Relaxed surfaces of CuSbS (Pnma)

Miller indices refer to the conventional cell with roughly a = 12.1 Å, b = 4.0 Å, c = 5.7 Å. A slab's termination, or an adsorbate's site, needn't be the most stable one. Unless it was free, the lattice is the bulk crystal's, which may come from another functional.

A (201) slab with S2Sb8 beyond the crystal's formula (10 Cu, 12 S and 18 Sb atoms), relaxed in r2SCAN:
40
Lattice="3.9958 0 0 0 16.4407 0 0 0 31.9246" pbc="T T F"
Sb 0.999 15.179 8.593
Sb 2.997 0.726 8.945
Sb 2.997 11.858 9.235
S 2.997 9.641 10.017
Sb 0.999 13.298 10.797
Sb 0.999 5.019 11.017
S 2.997 1.51 11.297
Cu 0.999 2.564 11.806
Cu 2.997 9.315 12.197
Sb 2.997 6.516 12.299
Sb 2.997 15.507 12.754
S 0.999 10.014 13.141
Cu 0.999 12.275 13.449
S 0.999 2.465 14.092
S 2.997 13.168 14.055
Sb 0.999 0.035 14.568
S 2.997 5.618 14.677
Cu 2.997 3.352 14.777
Sb 0.999 8.898 15.339
Cu 0.999 6.263 15.597
Cu 2.997 13.165 16.327
Sb 2.997 10.53 16.586
Cu 0.999 16.076 17.148
S 0.999 13.81 17.247
Sb 2.997 2.953 17.357
S 2.997 0.522 17.833
S 0.999 6.26 17.869
Cu 2.997 7.154 18.476
S 2.997 9.415 18.783
Sb 0.999 3.922 19.171
Sb 0.999 12.912 19.625
Cu 0.999 10.113 19.728
Cu 2.997 0.424 20.119
S 0.999 1.478 20.628
Sb 2.997 14.409 20.907
Sb 2.997 6.13 21.128
S 0.999 9.788 21.907
Sb 0.999 7.57 22.69
Sb 0.999 2.261 22.979
Sb 2.997 4.249 23.331

A (201) slab with Sb14 beyond the crystal's formula (20 Cu, 20 S and 34 Sb atoms), relaxed in r2SCAN:
74
Lattice="7.9916 0 0 0 16.4407 0 0 0 31.9246" pbc="T T F"
Sb 4.772 15.866 8.22
Sb 0.725 15.608 8.461
Sb 2.682 1.219 8.875
Sb 6.844 1.25 8.916
Sb 4.085 13.875 10.083
Sb 6.231 12.294 10.632
Sb 0.615 13.972 10.819
Sb 0.988 5.104 11.025
Sb 4.982 5.106 11.017
S 2.957 1.597 11.297
S 6.958 1.617 11.342
Cu 0.976 2.682 11.842
Cu 4.955 2.683 11.847
Sb 2.989 6.462 12.415
Sb 6.981 6.453 12.426
Sb 3.044 15.531 12.602
Sb 7.056 15.623 12.721
Cu 3.023 8.999 12.848
Cu 7.047 8.994 12.827
S 1.036 10.05 13.122
Cu 5.208 12.308 13.104
S 5.037 9.977 13.157
Cu 1.134 12.322 13.526
S 3.189 13.169 13.851
S 7.12 13.231 13.979
S 4.94 2.436 14.131
S 0.965 2.467 14.126
Sb 1.069 0.046 14.549
Sb 4.948 0.018 14.561
Cu 2.96 3.337 14.775
Cu 6.952 3.315 14.791
S 2.985 5.597 14.786
S 6.938 5.577 14.795
Sb 0.992 8.861 15.341
Sb 4.998 8.858 15.405
Cu 0.972 6.197 15.684
Cu 4.963 6.231 15.792
Cu 3.029 13.197 16.132
Cu 7.02 13.231 16.24
Sb 2.994 10.571 16.52
Sb 6.999 10.568 16.583
S 5.007 13.832 17.139
S 1.053 13.851 17.13
Cu 1.039 16.113 17.133
Cu 5.032 16.091 17.15
Sb 6.922 2.942 17.376
Sb 3.043 2.97 17.364
S 7.026 0.52 17.798
S 3.052 0.551 17.794
S 0.871 6.197 17.946
S 4.802 6.259 18.073
Cu 6.858 7.106 18.398
Cu 2.784 7.121 18.82
S 6.956 9.378 18.802
S 2.955 9.452 18.768
Cu 0.944 10.434 19.098
Cu 4.968 10.429 19.076
Sb 0.936 3.805 19.203
Sb 4.948 3.897 19.323
Sb 1.01 12.975 19.498
Sb 5.003 12.967 19.51
Cu 3.037 0.305 20.078
Cu 7.016 0.306 20.083
S 1.034 1.37 20.582
S 5.034 1.391 20.628
Sb 3.009 14.322 20.908
Sb 7.003 14.324 20.9
Sb 7.376 5.456 21.105
Sb 1.761 7.135 21.293
Sb 3.906 5.553 21.842
Sb 1.148 1.738 23.009
Sb 5.31 1.769 23.05
Sb 7.266 3.82 23.464
Sb 3.219 3.563 23.705

A (512) slab (28 Cu, 28 S and 28 Sb atoms), relaxed in r2SCAN+rVV10:
84
Lattice="9.736 0 0 -3.2455 16.5171 0 0 0 25.8565" pbc="T T F"
S 9.352 1.754 7.431
S 6.211 4.338 7.614
Sb 3.709 15.325 7.607
Sb 0.435 7.169 7.678
Cu 7.339 2.48 7.983
Sb 6.451 15.926 8.021
Sb 3.211 6.929 8.051
Cu 4.079 4.506 8.29
S 6.817 9.399 8.634
S 3.178 11.406 8.748
S 6.072 0.804 8.815
Cu -0.838 8.942 8.984
Cu 5.199 10.717 9.093
Sb 0.299 13.696 9.133
Cu 0.567 2.731 9.235
S 2.864 2.82 9.155
Cu 3.939 0.883 9.421
Sb -0.127 5.185 9.537
Sb 6.803 5.726 9.535
Sb 3.073 13.625 9.805
Cu 5.816 8.088 10.139
S 3.552 7.804 10.344
Cu 2.656 9.888 10.344
S -0.383 15.723 10.414
S 0.366 9.746 10.633
Cu -2.701 15.819 10.598
Cu 7.089 1.163 10.828
Sb 6.695 12.059 10.778
S 9.385 1.349 10.861
Sb 3.495 4.128 11.186
Sb 6.312 3.571 11.324
Sb -0.234 12.019 11.399
S 0.259 6.203 11.828
Cu 2.512 6.456 11.861
S 6.176 14.252 11.98
Cu -0.631 8.282 12.065
S 6.8 8.207 12.228
Cu 3.906 14.127 12.194
Cu 0.68 15.987 12.436
S 2.959 16.209 12.358
Sb 3.453 10.418 12.735
Sb 3.02 1.884 12.875
Sb 0.226 2.455 12.981
Sb 6.283 10.438 13.121
Cu -0.68 4.87 13.42
S 6.777 4.647 13.498
S 2.936 12.65 13.628
Cu 5.83 6.729 13.662
Cu 0.631 12.574 13.791
S 3.56 6.605 13.876
Cu -2.512 14.4 13.996
S -0.259 14.653 14.029
Sb 6.669 0.768 14.532
Sb 0.234 8.837 14.458
Sb 9.486 0.211 14.67
S 3.597 2.99 14.995
Cu 5.892 3.177 15.029
Sb 3.041 8.797 15.079
S -0.366 11.111 15.224
Cu 2.701 5.037 15.258
S 0.384 5.134 15.443
Cu 7.08 10.968 15.512
S 6.184 13.053 15.513
Cu 3.92 12.768 15.717
Sb 6.663 7.232 16.052
Sb 2.933 15.13 16.321
Sb 0.127 15.671 16.32
Cu 9.042 3.456 16.436
Cu 2.679 1.608 16.622
S 0.382 1.519 16.701
Sb -0.299 7.16 16.724
Cu 4.537 10.14 16.764
Cu 0.838 11.914 16.873
S 6.909 3.535 17.041
S 6.558 9.451 17.109
S 2.919 11.457 17.223
Cu 5.657 16.35 17.566
Sb 3.285 4.931 17.835
Sb 6.526 13.928 17.806
Cu 5.642 1.859 17.873
S 6.77 0.001 18.242
Sb 6.027 5.532 18.249
Sb -0.435 13.687 18.178
S 3.63 2.585 18.425

A (013) slab (28 Cu, 28 S and 28 Sb atoms), relaxed in r2SCAN+rVV10:
84
Lattice="11.881 0 0 0 13.1826 0 0 0 25.4094" pbc="T T F"
Sb 5.373 6.554 7.025
Sb 0.567 13.145 7.025
S 3.005 0.171 7.211
S 2.935 6.762 7.211
Sb 5.938 3.854 7.782
Sb 0.003 10.445 7.782
S 9.797 4.167 7.926
S 8.025 10.758 7.926
Cu 2.407 4.936 8.294
Cu 3.533 11.527 8.294
Sb 0.239 3.674 8.718
Sb 5.701 10.266 8.718
Cu 9.679 6.075 8.877
Cu 8.143 12.666 8.877
Cu 3.534 1.281 9.131
Cu 2.407 7.873 9.131
S 3.919 3.574 9.176
S 2.022 10.165 9.176
Cu 8.056 3.735 9.317
Cu 9.765 10.326 9.317
Sb 11.761 0.972 9.624
Sb 6.06 7.563 9.624
S 8.069 1.391 9.848
S 9.753 7.983 9.848
Sb 5.714 0.668 10.385
Sb 0.227 7.26 10.385
S 2.054 0.726 10.766
S 3.886 7.317 10.766
Cu 3.722 5.035 10.918
Cu 2.218 11.626 10.918
Cu 9.706 0.41 11.122
Cu 8.115 7.002 11.122
Sb 11.699 4.604 11.361
S 8.026 4.723 11.392
Sb 6.123 11.196 11.361
S 9.796 11.314 11.392
S 2.082 4.332 12.347
S 3.858 10.923 12.347
Sb 5.781 4.364 12.356
Sb 0.16 10.956 12.356
Cu 2.221 2.064 12.62
Cu 3.72 8.655 12.62
Cu 9.66 3.928 12.789
Cu 8.161 10.519 12.789
Sb 6.1 1.628 13.053
S 9.799 1.66 13.062
Sb 11.721 8.219 13.053
S 8.023 8.252 13.062
S 3.855 1.269 14.018
Sb 0.182 1.388 14.048
S 2.085 7.86 14.018
Sb 5.758 7.979 14.048
Cu 2.175 5.582 14.288
Cu 3.766 12.173 14.288
Cu 8.159 0.957 14.491
Cu 9.663 7.548 14.491
S 9.827 5.266 14.643
S 7.995 11.857 14.643
Sb 6.167 5.323 15.025
Sb 11.654 11.915 15.025
S 3.812 4.601 15.561
S 2.128 11.192 15.561
Sb 0.12 5.02 15.786
Sb 5.821 11.611 15.786
Cu 3.825 2.257 16.093
Cu 2.116 8.849 16.093
S 7.963 2.418 16.233
S 9.859 9.01 16.233
Cu 8.347 4.711 16.278
Cu 9.474 11.302 16.278
Cu 3.738 6.509 16.532
Cu 2.202 13.1 16.532
Sb 11.642 2.318 16.691
Sb 6.18 8.909 16.691
Cu 9.474 1.056 17.116
Cu 8.348 7.648 17.116
S 2.084 1.825 17.484
S 3.856 8.416 17.484
Sb 5.943 2.138 17.628
Sb 11.878 8.729 17.628
S 8.876 5.821 18.198
S 8.946 12.412 18.198
Sb 11.314 6.03 18.384
Sb 6.508 12.621 18.384

A (201) slab (24 Cu, 24 S and 24 Sb atoms), relaxed in r2SCAN+rVV10:
72
Lattice="7.9494 0 0 0 16.3569 0 0 0 25.8102" pbc="T T F"
Sb 2.495 10.487 7.572
Sb 7.49 10.502 7.556
Sb 3.002 2.969 7.796
Sb 6.957 2.987 7.857
S 4.988 14.034 7.9
S 1.015 14.107 7.988
Cu 3.005 12.941 8.091
Cu 6.971 12.949 8.093
Cu 4.984 16.127 8.602
S 1.009 6.273 8.681
S 4.973 6.309 8.717
Cu 1.007 16.19 8.668
S 3.013 0.757 8.927
S 6.954 0.755 8.946
Cu 2.978 7.077 9.444
Cu 6.978 7.08 9.397
Sb 1.034 4.006 9.556
Sb 4.949 4.032 9.566
S 2.928 9.343 9.728
S 7.025 9.349 9.699
Sb 1.002 12.526 10.025
Sb 4.983 12.581 10.036
Cu 4.981 9.985 10.493
Cu 0.994 9.842 10.799
Cu 3.001 0.522 11.223
Cu 6.958 0.527 11.242
Sb 2.975 14.26 11.326
Sb 6.983 14.267 11.331
Sb 2.981 6.689 12.041
Sb 6.975 6.741 11.981
S 1.012 1.235 12.148
Cu 1.048 3.515 12.108
Cu 4.934 3.53 12.115
S 4.972 1.253 12.159
S 6.968 4.391 12.771
S 4.981 10.153 12.768
S 2.988 4.394 12.994
S 1 10.155 12.991
Cu 3.034 11.017 13.648
S 2.996 13.293 13.603
S 6.957 13.311 13.614
Sb 4.987 7.857 13.721
Cu 6.921 11.031 13.654
Sb 0.993 7.805 13.781
Sb 0.986 0.279 14.431
Sb 4.993 0.286 14.436
Cu 1.011 14.02 14.52
Cu 4.968 14.024 14.539
Cu 6.974 4.704 14.963
Cu 2.988 4.561 15.269
Sb 2.986 1.965 15.726
Sb 6.967 2.021 15.737
S 5.04 5.204 16.034
S 0.944 5.197 16.063
Sb 3.02 10.515 16.196
Sb 6.935 10.54 16.206
Cu 4.991 7.47 16.318
Cu 0.991 7.467 16.365
S 1.015 13.791 16.816
S 4.956 13.789 16.835
S 2.996 8.238 17.045
S 6.96 8.274 17.081
Cu 6.961 14.713 17.094
Cu 2.984 14.776 17.16
Cu 0.997 1.598 17.669
Cu 4.963 1.605 17.671
S 6.953 0.44 17.774
S 2.98 0.513 17.862
Sb 1.012 11.559 17.905
Sb 4.967 11.577 17.966
Sb 0.479 4.045 18.206
Sb 5.474 4.06 18.191

A (100) slab (4 Cu, 4 S and 4 Sb atoms), relaxed in r2SCAN+rVV10:
12
Lattice="3.9747 0 0 0 5.6211 0 0 0 24.666" pbc="T T F"
S 0.994 1.006 7.16
Cu 2.981 0.113 7.607
Sb 2.981 3.716 9.194
Sb 0.994 1.708 9.523
S 2.981 4.583 11.501
Cu 0.994 0.126 11.603
Cu 2.981 2.936 13.064
S 0.994 1.772 13.165
Sb 2.981 4.519 15.143
Sb 0.994 0.905 15.472
Cu 0.994 2.923 17.059
S 2.981 3.817 17.506

A (121) slab (24 Cu, 24 S and 24 Sb atoms), relaxed in r2SCAN+rVV10:
72
Lattice="11.9242 0 0 -5.2997 12.0279 0 0 0 25.4287" pbc="T T F"
S 6.23 2.279 7.271
Sb 4.841 0.26 7.527
Sb 9.379 0.737 7.848
S 9.464 3.936 7.823
Sb -2.454 6.331 7.793
Sb 0.715 6.536 7.859
S -0.259 8.773 8.402
Cu 1.119 10.456 8.421
Cu 5.275 3.658 8.604
Cu 7.858 2.668 8.768
S 0.815 3.047 9.002
Cu -0.722 4.739 9.096
S 3.168 10.801 9.073
Sb -0.166 0.846 9.444
Sb 3.018 7.016 9.496
Cu 4.487 9.075 9.511
S 4.006 4.765 9.942
Sb 7.553 6.691 10.019
Sb 4 1.105 10.071
S 6.596 9.047 10.129
Cu -4.057 10.846 10.09
Cu 2.457 3.15 10.536
Cu -0.475 9.236 10.593
S 7.505 3.151 10.942
S -2.028 10.912 10.931
Cu 5.991 4.846 11.075
Cu 2.755 10.897 11.325
Sb 6.522 0.948 11.466
S -1.164 5.01 11.484
Sb -1.994 7.324 11.459
Sb 10.68 1.401 12.027
S 1.2 9.417 12.127
Sb 2.005 7.076 12.17
Cu 9.284 3.518 12.331
Cu 6.127 9.519 12.346
S 4.58 11.181 12.666
S 2.044 3.473 12.763
Cu 0.498 5.136 13.083
Cu -2.659 11.137 13.097
S 5.424 5.237 13.302
Sb 4.619 7.578 13.258
Sb 1.245 1.226 13.402
S -4.136 9.644 13.945
Sb 5.402 1.679 13.963
Sb 8.619 7.331 13.97
Cu 3.869 3.757 14.103
Cu 0.634 9.809 14.353
S 8.653 3.743 14.497
S -0.88 11.504 14.487
Cu 7.1 5.419 14.835
Cu 4.168 11.505 14.892
Cu -1.243 3.809 15.339
S 0.029 5.608 15.3
Sb 7.924 1.522 15.358
Sb -0.929 7.964 15.41
S 2.619 9.89 15.487
Cu 2.137 5.58 15.918
Sb 3.606 7.639 15.932
Sb 0.166 1.781 15.984
Cu 7.346 9.916 16.333
S 3.456 3.853 16.355
S 5.809 11.608 16.427
Cu -1.233 11.987 16.66
Cu 1.349 10.997 16.825
Cu 5.506 4.199 17.008
S 6.883 5.881 17.027
Sb 2.545 1.89 17.581
Sb 5.909 8.119 17.57
Sb -2.846 8.324 17.636
S -2.839 10.719 17.605
Sb 7.083 2.367 17.902
S 5.694 0.348 18.157

A (011) slab (16 Cu, 16 S and 16 Sb atoms), relaxed in r2SCAN+rVV10:
48
Lattice="6.8844 0 0 0 11.881 0 0 0 25.3933" pbc="T T F"
Sb 4.895 6.171 7.093
Sb 1.452 11.651 7.093
S 1.189 8.093 7.704
S 4.632 9.729 7.704
Sb 5.649 0.053 7.941
Sb 2.207 5.887 7.941
Cu 4.24 2.185 7.965
Cu 0.797 3.755 7.965
S 2.066 1.971 8.167
S 5.508 3.969 8.167
Cu 5.945 8.06 8.519
Cu 2.503 9.761 8.519
Cu 1.852 2.203 10.426
Cu 5.294 3.738 10.426
Sb 2.548 6.112 10.761
S 5.869 8.075 10.825
S 2.427 9.747 10.825
Sb 5.99 11.71 10.761
Sb 3.2 0.161 11.302
Sb 6.643 5.78 11.302
S 6.643 2.148 11.361
S 3.201 3.793 11.361
Cu 3.787 8.165 11.749
Cu 0.345 9.657 11.749
Cu 6.54 2.224 13.644
Cu 3.098 3.716 13.644
S 3.684 8.088 14.033
S 0.241 9.733 14.033
Sb 0.242 6.101 14.092
Sb 3.684 11.72 14.092
Sb 0.894 0.171 14.632
S 4.458 2.134 14.568
S 1.016 3.806 14.568
Sb 4.336 5.769 14.632
Cu 1.59 8.143 14.967
Cu 5.033 9.678 14.967
Cu 4.382 2.12 16.874
Cu 0.94 3.821 16.874
S 1.377 7.912 17.226
S 4.819 9.91 17.226
Cu 6.087 8.126 17.428
Cu 2.645 9.696 17.428
Sb 4.678 5.994 17.452
Sb 1.236 11.828 17.452
S 2.253 2.152 17.689
S 5.695 3.788 17.689
Sb 5.432 0.23 18.3
Sb 1.99 5.71 18.3

A (301) slab (16 Cu, 16 S and 16 Sb atoms), relaxed in r2SCAN+rVV10:
48
Lattice="3.9747 0 0 0 20.6285 0 0 0 25.4272" pbc="T T F"
S 0.994 3.84 6.949
Sb 2.981 0.458 7.05
Sb 0.994 10.396 7.232
Cu 2.981 4.825 7.377
S 2.981 7.025 8.022
Sb 2.981 12.081 8.244
Cu 2.981 14.672 8.194
S 0.994 15.744 8.301
Cu 0.994 8.074 8.389
Cu 0.994 17.987 8.392
Sb 0.994 1.926 8.493
S 2.981 19.024 8.482
Sb 2.981 5.171 10.039
S 0.994 8.657 10.626
S 2.981 11.784 10.747
Sb 0.994 15.056 10.746
Cu 2.981 19.443 10.741
Cu 0.994 2.042 11.154
Cu 2.981 9.579 11.214
Cu 0.994 12.569 11.523
S 0.994 20.378 11.455
Sb 0.994 6.436 11.642
Sb 2.981 16.951 11.57
S 2.981 2.998 11.736
S 0.994 13.135 13.692
Sb 2.981 9.697 13.786
Cu 2.981 3.564 13.905
Sb 0.994 19.811 13.857
S 2.981 16.383 13.972
Cu 0.994 6.554 14.213
Cu 2.981 14.091 14.274
Sb 2.981 1.077 14.681
S 0.994 4.349 14.68
Cu 0.994 17.319 14.686
S 2.981 7.476 14.802
Sb 0.994 10.962 15.388
Sb 2.981 14.207 16.934
S 0.994 17.737 16.945
Cu 2.981 8.059 17.038
Cu 2.981 18.774 17.035
S 2.981 0.389 17.126
Cu 0.994 1.461 17.233
Sb 0.994 4.052 17.184
S 0.994 9.108 17.405
Cu 0.994 11.308 18.05
Sb 2.981 5.737 18.196
Sb 0.994 15.675 18.377
S 2.981 12.293 18.478

A (111) slab (16 Cu, 16 S and 16 Sb atoms), relaxed in r2SCAN+rVV10:
48
Lattice="6.8844 0 0 2.2948 12.3163 0 0 0 26.4418" pbc="T T F"
S 7.762 6.771 7.312
Sb 2.812 5.336 7.372
Sb 8.319 10.037 7.629
S 4.652 8.236 7.806
Cu 2.524 7.814 8.451
Sb 5.658 10.292 8.639
Cu 6.077 6.783 8.744
Cu 4.161 12.264 9.102
S 8.899 11.907 9.236
Cu 5.341 1.353 9.514
S 3.176 1.613 9.622
Sb 2.525 4.044 9.902
Sb 6.665 3.409 10.217
S 5.758 5.687 10.598
S 2.436 7.349 10.845
Sb 6.004 9.275 11.273
Cu 8.723 11.609 11.503
Cu 3.677 5.607 11.586
Cu 7.229 7.04 11.708
Cu 3.112 0.833 11.791
Sb 3.205 9.441 11.891
S 6.656 11.355 12.441
S 0.977 0.613 12.676
Sb 7.15 2.963 12.983
Sb 4.343 2.529 13.403
S 3.631 4.879 13.71
S 7.132 6.453 13.946
Sb 3.699 8.367 14.496
Cu 1.496 4.658 14.596
Cu 6.558 10.768 14.679
Cu 3.227 12.201 14.801
Cu 5.065 6.199 14.883
Sb 7.784 8.533 15.114
S 4.467 10.459 15.542
S 8.03 12.121 15.789
Sb 4.828 2.082 16.169
Sb 2.084 1.448 16.485
S 1.433 3.878 16.765
Cu 6.152 4.139 16.872
S 4.888 5.901 17.15
Cu 2.742 5.544 17.285
Cu 7.711 11.025 17.643
Sb 8.129 7.516 17.748
Cu 4.379 9.994 17.936
S 2.251 9.572 18.58
Sb 5.468 7.771 18.758
Sb 1.796 0.155 19.015
S 6.026 11.037 19.075

A (212) slab (20 Cu, 20 S and 20 Sb atoms), relaxed in r2SCAN+rVV10:
60
Lattice="9.736 0 0 -3.2454 12.7367 0 0 0 24.6563" pbc="T T F"
Sb -1.053 9.202 7.267
Sb 6.777 2.787 7.595
S 2.668 7.025 7.632
Sb -0.143 2.937 8.009
S 6.026 5.085 7.991
Cu 0.53 7.422 8.169
S -0.123 0.505 8.259
Cu 3.885 5.373 8.52
Cu 1.932 0.015 8.702
Sb 3.631 8.982 8.715
S -0.023 10.992 8.687
Sb 6.535 8.44 9.131
Cu 2.113 11.005 9.172
S -0.442 6.026 9.693
Sb 3.485 1.775 9.774
Cu 7.011 6.022 9.801
S 2.844 4.156 10.078
Cu 0.568 4.101 10.23
Cu 5.793 12.174 10.176
Sb 6.291 1.985 10.307
S 3.472 12.264 10.357
Cu -0.739 10.473 10.804
S 6.718 10.21 10.863
Sb 0.24 8.019 11.063
Sb 3.118 7.67 11.23
Cu 3.885 5.243 11.797
S 6.178 5.278 11.772
Sb 0.212 0.859 12.134
S -0.328 3.27 12.125
Cu 2.607 11.423 12.285
Cu 7.129 3.3 12.372
Sb 3.033 1.127 12.522
S 0.328 11.453 12.531
S 3.558 9.445 12.884
Cu 5.851 9.481 12.859
Sb 6.619 7.053 13.427
Sb -0.24 6.705 13.593
S 3.018 4.514 13.793
Cu 0.739 4.25 13.853
Sb 6.691 0.002 14.349
S 6.264 2.46 14.299
Cu -0.568 10.623 14.426
Cu 3.944 2.549 14.48
S 6.893 10.568 14.579
Sb 9.497 0.211 14.883
Cu 2.725 8.702 14.856
S 0.442 8.697 14.963
Cu 7.623 3.718 15.484
Sb 3.201 6.284 15.525
Sb 6.105 5.742 15.941
Cu 1.313 1.972 15.955
S 0.023 3.732 15.969
Cu 5.852 9.35 16.136
S 3.368 1.482 16.398
Cu -0.53 7.301 16.487
Sb 0.144 11.786 16.647
S 3.71 9.639 16.665
S 7.068 7.699 17.024
Sb 2.96 11.936 17.061
Sb 1.053 5.521 17.39

A (410) slab (20 Cu, 20 S and 20 Sb atoms), relaxed in r2SCAN+rVV10:
60
Lattice="5.6211 0 0 0 19.8477 0 0 0 26.1844" pbc="T T F"
Sb 0.628 0.331 7.769
Sb 2.182 10.255 7.769
S 4.228 1.78 8.175
S 4.204 11.704 8.175
S 1.218 4.734 8.511
S 1.592 14.658 8.511
Cu 2.978 3.491 8.653
Sb 3.769 8.068 8.671
Cu 5.454 13.415 8.653
Sb 4.663 17.992 8.671
Cu 2.544 0.888 9.508
Cu 0.267 10.812 9.508
Cu 5.328 3.306 9.584
Cu 3.103 13.23 9.584
Sb 1.787 6.532 10.112
Sb 1.024 16.456 10.112
S 4.736 9.165 10.682
S 3.695 19.089 10.682
S 0.939 1.783 10.848
S 1.872 11.707 10.848
Sb 3.785 4.748 11.089
Sb 4.647 14.672 11.089
Cu 5.339 0.196 11.927
Cu 0.257 7.631 11.917
Cu 3.093 10.12 11.927
Cu 2.553 17.555 11.917
Sb 1.848 3.265 12.613
Sb 0.962 13.189 12.613
S 4.732 6.017 13.046
S 3.7 15.941 13.046
S 1.921 8.579 13.138
S 0.889 18.503 13.138
Sb 3.773 1.408 13.571
Sb 4.659 11.331 13.571
Cu 0.282 4.476 14.257
Cu 3.068 6.965 14.268
Cu 2.529 14.4 14.257
Cu 5.364 16.889 14.268
Sb 0.975 9.848 15.095
Sb 1.836 19.772 15.095
S 4.682 2.889 15.337
S 3.749 12.813 15.337
S 1.926 5.431 15.503
S 0.885 15.355 15.503
Sb 4.598 8.065 16.072
Sb 3.834 17.988 16.072
Cu 0.293 1.366 16.6
Cu 2.518 11.29 16.6
Cu 3.078 3.784 16.676
Cu 5.354 13.708 16.676
Cu 2.643 1.182 17.531
Sb 0.958 6.528 17.513
Cu 0.167 11.106 17.531
Sb 1.852 16.452 17.513
S 4.029 9.862 17.673
S 4.403 19.786 17.673
S 1.393 2.892 18.01
S 1.417 12.816 18.01
Sb 4.993 4.341 18.415
Sb 3.439 14.265 18.415

A (210) slab (16 Cu, 16 S and 16 Sb atoms), relaxed in r2SCAN+rVV10:
48
Lattice="5.6211 0 0 0 14.2952 0 0 0 26.7537" pbc="T T F"
Sb 0.514 2.922 7.317
S 4.204 4.446 7.311
Sb 2.296 10.069 7.317
S 4.228 11.594 7.311
Cu 4.862 6.039 8.68
Cu 3.57 13.187 8.68
Cu 2.524 3.946 8.764
Cu 0.286 11.093 8.764
Sb 4.747 1.079 9.007
Sb 3.685 8.226 9.007
S 1.024 5.29 9.809
S 1.787 12.437 9.809
S 3.666 2.782 10.463
S 4.765 9.929 10.463
Sb 0.984 0.182 10.969
Sb 1.827 7.329 10.969
Cu 5.309 4.139 11.294
Cu 3.123 11.287 11.294
Cu 2.58 1.793 12.188
Cu 0.231 8.941 12.188
Sb 3.805 5.9 12.446
Sb 4.627 13.047 12.446
S 0.906 3.125 12.976
S 1.905 10.273 12.976
S 3.717 0.635 13.778
S 4.715 7.783 13.778
Sb 1.816 5.008 14.307
Sb 0.994 12.156 14.307
Cu 5.391 1.967 14.566
Cu 3.041 9.115 14.566
Cu 0.312 6.769 15.46
Cu 2.498 13.916 15.46
Sb 3.794 3.579 15.784
Sb 4.637 10.726 15.784
S 0.856 0.979 16.291
S 1.955 8.126 16.291
S 4.597 5.618 16.945
S 3.835 12.766 16.945
Sb 1.936 2.682 17.747
Sb 0.874 9.829 17.747
Cu 3.097 6.962 17.989
Cu 5.335 14.11 17.989
Cu 0.76 4.869 18.074
Cu 2.051 12.016 18.074
Sb 3.325 0.839 19.437
S 1.417 6.462 19.443
Sb 5.107 7.986 19.437
S 1.393 13.61 19.443

A (312) slab (24 Cu, 24 S and 24 Sb atoms), relaxed in r2SCAN+rVV10:
72
Lattice="9.736 0 0 -0.0001 13.7315 0 0 0 26.7864" pbc="T T F"
Sb 9.174 2.352 7.114
S 5.858 6.784 7.703
Sb 2.172 8.903 7.653
S 9.058 4.614 7.882
Cu 3.698 6.991 8.306
Cu 6.929 5.018 8.458
Sb 6.826 1.19 8.805
S 9.628 12.49 8.993
Sb 6.909 8.477 9.112
S 3.236 10.446 9.327
Sb 0.068 7.809 9.374
Sb 9.598 1.127 9.639
S 2.812 5.259 9.552
S 6.099 3.383 9.72
Cu 0.523 5.276 9.701
Cu 1.943 12.19 9.685
Cu 5.347 10.363 9.926
Cu 3.964 3.538 10.317
Cu 9.085 11.379 10.891
Sb 3.485 7.142 11.09
Sb 3.485 13.653 11.092
Sb 6.357 6.715 11.329
S 0.204 9.309 11.344
Cu 2.474 9.633 11.326
S 6.745 11.404 11.288
Sb 6.296 0.099 11.548
Cu 7.12 4.228 11.601
S 9.412 4.295 11.574
S 2.904 2.231 11.75
Cu 0.622 2.267 11.846
Cu 5.839 10.218 13.009
Sb 0.217 12.499 13.085
Cu 9.018 8.298 13.184
S 3.543 10.224 13.201
S 6.738 8.142 13.32
Sb 3.044 5.466 13.411
Sb 0.202 5.889 13.375
S 6.244 3.214 13.467
S 9.438 1.131 13.585
Cu 3.964 3.058 13.602
Sb 3.029 12.588 13.701
Cu 7.143 1.138 13.777
Cu 2.623 9.089 14.94
S 0.342 9.125 15.036
S 3.57 7.061 15.213
Cu 5.861 7.128 15.185
Sb 6.686 11.257 15.239
S 3.041 2.046 15.442
Cu 0.772 1.723 15.461
Sb 6.625 4.64 15.458
S 6.236 13.684 15.499
Sb 9.497 4.214 15.696
Sb 9.496 11.434 15.695
Cu 3.896 13.709 15.896
Cu 9.017 7.818 16.47
Cu 7.634 0.993 16.86
Cu 2.723 6.08 17.085
S 6.883 7.973 17.067
Sb 3.383 10.228 17.147
Cu 1.303 12.897 17.101
S 0.434 6.097 17.234
Sb 3.177 3.547 17.412
S 0.01 0.91 17.46
Sb 6.073 2.878 17.674
S 3.353 12.597 17.794
Sb 6.156 10.166 17.982
Cu 6.053 6.337 18.329
Cu 9.283 4.365 18.481
S 3.924 6.742 18.904
Sb 1.073 2.453 19.134
S 7.124 4.572 19.084
Sb 3.807 9.003 19.672
